Relaxed structures: In0.3125Ga0.6875As/In0.3125Al0.6875As on In0.25Al0.75As(001)

Each layer is strained to the substrate's lattice, and an alloy is one quasirandom cell.

A superlattice of the two layers (Al15As48Ga15In18), relaxed in r2SCAN:
96
Lattice="8.1614 0 0 0 8.1614 0 0 0 34.8717" pbc="T T T"
In 0.059 8.119 0.742
In 0.048 4.118 0.805
Ga 4.022 4.122 0.824
In 4.028 8.129 0.8
As 6.029 4.173 2.217
As 6.14 8.071 2.279
As 2.122 4.1 2.384
As 2.027 8.154 2.447
In 6.112 2.056 3.727
Ga 6.108 6.108 3.699
Ga 2.054 2.056 3.784
Ga 2.051 6.114 3.796
As 4.115 6.123 5.137
As 8.126 6.106 5.12
As 4.005 2.039 5.244
As 0.078 2.05 5.226
Ga 4.09 4.113 6.554
Ga 8.152 4.111 6.552
Ga 4.089 8.128 6.556
Ga 8.151 8.127 6.554
As 2.038 4.18 7.884
As 2.05 8.058 7.901
As 6.106 0.002 7.969
As 6.122 4.079 7.952
Ga 2.051 6.108 9.347
In 2.054 2.048 9.366
Ga 6.104 2.052 9.363
Ga 6.109 6.109 9.35
As 4.069 6.038 10.748
As 0.01 6.132 10.686
As 8.058 2.018 10.802
As 4.179 2.131 10.866
In -0.001 4.113 12.306
Ga 4.089 4.122 12.284
In 4.086 8.127 12.303
In 8.16 8.117 12.365
As 2.146 4.075 13.79
As 6.019 4.194 13.769
As 2.074 0.011 13.937
As 6.093 8.047 13.92
Ga 2.082 6.08 15.226
Ga 2.093 2.086 15.265
In 6.078 2.085 15.29
Ga 6.071 6.072 15.314
As 0.029 6.079 16.564
As 0.113 2.067 16.671
As 4.039 6.014 16.713
As 3.974 2.145 16.82
In 0.057 4.111 18.249
In 0.063 8.12 18.177
In 4.027 8.127 18.237
Al 4.025 4.112 18.259
As 6.028 4.177 19.653
As 6.142 8.07 19.717
As 2.137 4.097 19.828
As 2.026 8.153 19.891
Al 6.113 6.109 21.139
Al 2.052 2.055 21.214
In 6.113 2.058 21.17
Al 2.052 6.113 21.231
As 4.118 6.124 22.574
As 8.129 6.109 22.558
As 0.087 2.049 22.672
As 3.997 2.04 22.688
Al 4.094 4.113 23.991
Al 8.15 4.11 23.99
Al 4.094 8.131 23.993
Al 8.15 8.129 23.991
As 2.04 4.192 25.314
As 2.05 8.052 25.33
As 6.111 0.001 25.408
As 6.124 4.08 25.392
In 2.057 2.05 26.794
Al 6.109 2.05 26.798
Al 2.053 6.112 26.794
Al 6.11 6.111 26.792
As 0.009 6.135 28.123
As 8.061 2.021 28.236
As 4.073 6.027 28.184
As 4.185 2.134 28.298
In 0.002 4.114 29.749
Al 4.086 4.115 29.722
In 4.084 8.128 29.734
In 0.002 8.122 29.805
As 2.152 4.077 31.234
As 6.013 4.204 31.204
As 2.077 0.011 31.384
As 6.09 8.051 31.357
Al 2.086 2.089 32.698
In 6.074 2.092 32.728
Al 2.079 6.081 32.664
Al 6.075 6.076 32.75
As 0.027 6.086 33.988
As 0.112 2.067 34.105
As 4.04 6.019 34.14
As 3.965 2.149 34.255
